Relaxed crystal structures

Zr10Si3Sb3 (P-62m), relaxed in r2SCAN:
{"group": "P-62m", "cell": {"a": 8.254, "c": 5.669}, "sites": [["Zr", "3f", 0.2558, 0, 0], ["Zr", "3g", 0.752, 0, 0.5], ["Zr", "4h", "1/3", "2/3", 0.2412], ["Si", "3f", 0.617, 0, 0], ["Sb", "3g", 0.3942, 0, 0.5]]}

Zr10Si3Sb3H (P-62m), no spin, relaxed in r2SCAN:
{"group": "P-62m", "cell": {"a": 8.244, "c": 5.717}, "sites": [["Zr", "3f", 0.2595, 0, 0], ["Zr", "3g", 0.7615, 0, 0.5], ["Zr", "4h", "1/3", "2/3", 0.2399], ["Si", "3f", 0.6176, 0, 0], ["Sb", "3g", 0.3981, 0, 0.5], ["H", "1b", 0, 0, 0.5]]}

Zr10Si3Sb3F (P-62m), no spin, relaxed in r2SCAN:
{"group": "P-62m", "cell": {"a": 8.329, "c": 5.739}, "sites": [["Zr", "3f", 0.2682, 0, 0], ["Zr", "3g", 0.7378, 0, 0.5], ["Zr", "4h", "1/3", "2/3", 0.2408], ["Si", "3f", 0.6245, 0, 0], ["Sb", "3g", 0.3906, 0, 0.5], ["F", "1b", 0, 0, 0.5]]}

Zr10Si3Sb3 (P-62m), relaxed in revTPSS:
{"group": "P-62m", "cell": {"a": 8.208, "c": 5.634}, "sites": [["Zr", "3f", 0.254, 0, 0], ["Zr", "3g", 0.7542, 0, 0.5], ["Zr", "4h", "1/3", "2/3", 0.2409], ["Si", "3f", 0.6142, 0, 0], ["Sb", "3g", 0.3964, 0, 0.5]]}
